Relaxed crystal structures

Zr3N4 (I4132), relaxed in r2SCAN:
{"group": "I4_132", "cell": {"a": 9.135}, "sites": [["Zr", "24g", 0.125, 0.1354, 0.3854], ["N", "8a", 0.125, 0.125, 0.125], ["N", "24h", 0.125, 0.3574, 0.8926]]}

Zr13N14 (C2/m), relaxed in r2SCAN:
{"group": "C2/m", "cell": {"a": 16.778, "b": 3.221, "c": 13.601, "beta": 104.26}, "sites": [["Zr", "4i", 0.0099, 0, 0.1759], ["Zr", "2c", 0, 0, 0.5], ["Zr", "4i", 0.2026, 0, 0.2191], ["Zr", "4i", 0.1997, 0, 0.5685], ["Zr", "4i", 0.1852, 0, 0.9134], ["Zr", "4i", 0.4035, 0, 0.2995], ["Zr", "4i", 0.3953, 0, 0.6305], ["N", "4i", 0.0042, 0, 0.3323], ["N", "4i", 0.2235, 0, 0.0731], ["N", "4i", 0.2022, 0, 0.3969], ["N", "4i", 0.1957, 0, 0.7397], ["N", "4i", 0.4124, 0, 0.1311], ["N", "4i", 0.3994, 0, 0.4644], ["N", "4i", 0.3938, 0, 0.8007]]}

Zr5N6 (C2/m), relaxed in r2SCAN:
{"group": "C2/m", "cell": {"a": 10.742, "b": 3.221, "c": 8.977, "beta": 112.75}, "sites": [["Zr", "2c", 0, 0, 0.5], ["Zr", "4i", 0.3553, 0, 0.1501], ["Zr", "4i", 0.3248, 0, 0.6809], ["N", "4i", 0.0143, 0, 0.2567], ["N", "4i", 0.3385, 0, 0.4142], ["N", "4i", 0.2948, 0, 0.8979]]}

Zr13N15 (C2/m), relaxed in r2SCAN:
{"group": "C2/m", "cell": {"a": 28.132, "b": 3.245, "c": 7.986, "beta": 88.8}, "sites": [["Zr", "2c", 0, 0, 0.5], ["Zr", "4i", 0.0665, 0, 0.8304], ["Zr", "4i", 0.1362, 0, 0.1437], ["Zr", "4i", 0.2024, 0, 0.4567], ["Zr", "4i", 0.3248, 0, 0.1839], ["Zr", "4i", 0.4022, 0, 0.5091], ["Zr", "4i", 0.4683, 0, 0.833], ["N", "2a", 0, 0, 0], ["N", "4i", 0.0675, 0, 0.3246], ["N", "4i", 0.1327, 0, 0.6479], ["N", "4i", 0.1886, 0, 0.9654], ["N", "4i", 0.2741, 0, 0.3801], ["N", "4i", 0.3376, 0, 0.6782], ["N", "4i", 0.4005, 0, 0.0105], ["N", "4i", 0.4656, 0, 0.3361]]}

Zr13N15 (C2/m), relaxed in r2SCAN:
{"group": "C2/m", "cell": {"a": 10.758, "b": 3.23, "c": 22.451, "beta": 113.26}, "sites": [["Zr", "4i", -0.0168, 0, 0.1067], ["Zr", "4i", 0.0181, 0, 0.2949], ["Zr", "2c", 0, 0, 0.5], ["Zr", "4i", 0.3454, 0, 0.3673], ["Zr", "4i", 0.328, 0, 0.5667], ["Zr", "4i", 0.303, 0, 0.7726], ["Zr", "4i", 0.3366, 0, 0.9613], ["N", "2a", 0, 0, 0], ["N", "4i", 0.0479, 0, 0.207], ["N", "4i", 0.0089, 0, 0.3978], ["N", "4i", 0.3254, 0, 0.0625], ["N", "4i", 0.3561, 0, 0.2682], ["N", "4i", 0.3349, 0, 0.4668], ["N", "4i", 0.3175, 0, 0.6698], ["N", "4i", 0.3694, 0, 0.8754]]}

Zr13N15 (P-1), relaxed in r2SCAN:
{"group": "P-1", "cell": {"a": 5.589, "b": 5.581, "c": 11.629, "alpha": 85.39, "beta": 85.35, "gamma": 80.31}, "sites": [["Zr", "1a", 0, 0, 0], ["Zr", "2i", 0.7337, 0.5147, 0.0712], ["Zr", "2i", 0.4647, 0.0652, 0.1357], ["Zr", "2i", 0.1865, 0.6124, 0.2017], ["Zr", "2i", 0.6792, 0.6636, 0.3337], ["Zr", "2i", 0.4029, 0.2021, 0.3925], ["Zr", "2i", 0.1334, 0.7441, 0.4702], ["N", "2i", 0.3673, 0.7679, 0.0348], ["N", "2i", 0.1066, 0.3097, 0.092], ["N", "2i", 0.824, 0.8197, 0.163], ["N", "2i", 0.5471, 0.3785, 0.232], ["N", "2i", 0.3164, 0.8912, 0.3033], ["N", "2i", 0.0427, 0.4481, 0.3714], ["N", "2i", 0.7599, 0.9546, 0.4409], ["N", "1h", 0.5, 0.5, 0.5]]}
